Relaxed structures from a DFT study of gaseous GaH(OH)2; name: hydridodihydroxogallium

They can include metastable forms and fragments. An ion may have rearranged or come apart. Learned potentials proposed many of the starting structures.

The neutral form of GaH(OH)2 (1 Ga, 3 H and 2 O atoms, singlet), relaxed in ωB97X-D3(BJ):
6
pbc="F F F"
Ga 0.007 0.228 -0.449
H 0.376 1.141 -1.639
O 0.843 0.191 1.13
H 1.579 0.8 1.223
O -1.341 -0.929 -0.538
H -1.463 -1.43 0.273

The cation of GaH(OH)2 (1 Ga, 3 H and 2 O atoms, charge +1, doublet), relaxed in ωB97X-D3(BJ):
6
pbc="F F F"
Ga 0.122 0.437 -0.787
H 0.323 1.164 -2.097
O 0.977 0.001 0.774
H 0.71 0.392 1.623
O -1.127 -0.523 0.154
H -1.005 -1.471 0.333

The anion of GaH(OH)2 (1 Ga, 3 H and 2 O atoms, charge -1, doublet), relaxed in ωB97X-D3(BJ):
6
pbc="F F F"
Ga -0.248 0.608 -0.287
H 0.189 1.11 -1.768
O 1.202 0.002 0.767
H 1.355 0.643 1.463
O -1.327 -0.913 -0.479
H -1.171 -1.45 0.303
